Relaxed structures from a DFT study of an adlayer of CN on Al/Co-terminated CoAl(110)

They can include metastable forms and reference structures, such as a clean host or a free molecule. Learned potentials proposed many of the starting structures, and made any amorphous part.

A slab (Al32C11Co32N11), relaxed in rev-vdW-DF2 with the first 32 atoms held:
86
Lattice="9.8332 0 0 -3.2777 9.2708 0 0 0 22.5" pbc="T T F"
Al 0 0 6
Co 2.458 0 6
Al 4.917 0 6
Co 7.375 0 6
Co -0.819 2.318 6
Al 1.639 2.318 6
Co 4.097 2.318 6
Al 6.555 2.318 6
Al -1.639 4.635 6
Co 0.819 4.635 6
Al 3.278 4.635 6
Co 5.736 4.635 6
Co -2.458 6.953 6
Al 0 6.953 6
Co 2.458 6.953 6
Al 4.917 6.953 6
Co 0.819 1.159 8.007
Al 3.278 1.159 8.007
Co 5.736 1.159 8.007
Al 8.194 1.159 8.007
Al 0 3.477 8.007
Co 2.458 3.477 8.007
Al 4.917 3.477 8.007
Co 7.375 3.477 8.007
Co -0.819 5.794 8.007
Al 1.639 5.794 8.007
Co 4.097 5.794 8.007
Al 6.555 5.794 8.007
Al -1.639 8.112 8.007
Co 0.819 8.112 8.007
Al 3.278 8.112 8.007
Co 5.736 8.112 8.007
Al 1.642 2.338 9.931
Al 4.894 6.934 9.894
Al 6.556 2.29 9.958
Co 9.008 2.308 10.009
Al 3.286 4.634 9.965
Co 5.748 4.624 10.034
Al -1.621 4.651 9.968
Co 0.813 4.667 10.044
Al -0.008 6.97 10.007
Al 1.638 9.266 10.022
Al 0 0 10.057
Co 2.464 0.011 10.057
Co 4.131 2.296 10.054
Co -2.447 6.923 10.052
Co 2.429 6.981 10.096
Co 4.095 9.261 10.098
Co 7.433 3.439 11.83
Co 2.471 3.421 11.87
Co 4.194 5.824 11.881
Co 5.688 7.774 11.897
Co 5.788 1.123 11.994
Co 1.052 1.399 12.004
Co -0.759 5.759 12.037
Al -1.686 8.075 12.045
Al 8.178 1.263 12.137
Al 5.094 3.385 12.121
Al -0.022 3.474 12.068
Al 1.579 5.856 12.128
Co 0.74 8.162 12.057
Al 3.36 1.2 12.17
Al 6.706 5.583 12.306
Al 3.216 8.129 12.258
C 6.474 9.173 12.736
N 3.904 4.28 13.219
C 2.855 4.917 13.193
C 5.383 6.451 13.429
N 4.429 7.236 13.389
N 6.871 0.511 13.498
N -0.266 0.898 13.466
N 4.724 1.787 13.482
C 1.775 2.354 13.475
N -1.734 6.552 13.489
C -0.265 8.819 13.509
C 7.073 3.648 13.62
C 0.008 4.951 13.575
N 1.711 7.489 13.562
N 1.927 2.524 14.638
C -2.121 6.732 14.62
N -0.726 9.033 14.574
C 7.057 0.418 14.686
C 4.621 1.913 14.682
N 0.196 4.614 14.689
C 1.953 7.27 14.721
N 6.818 3.812 14.76
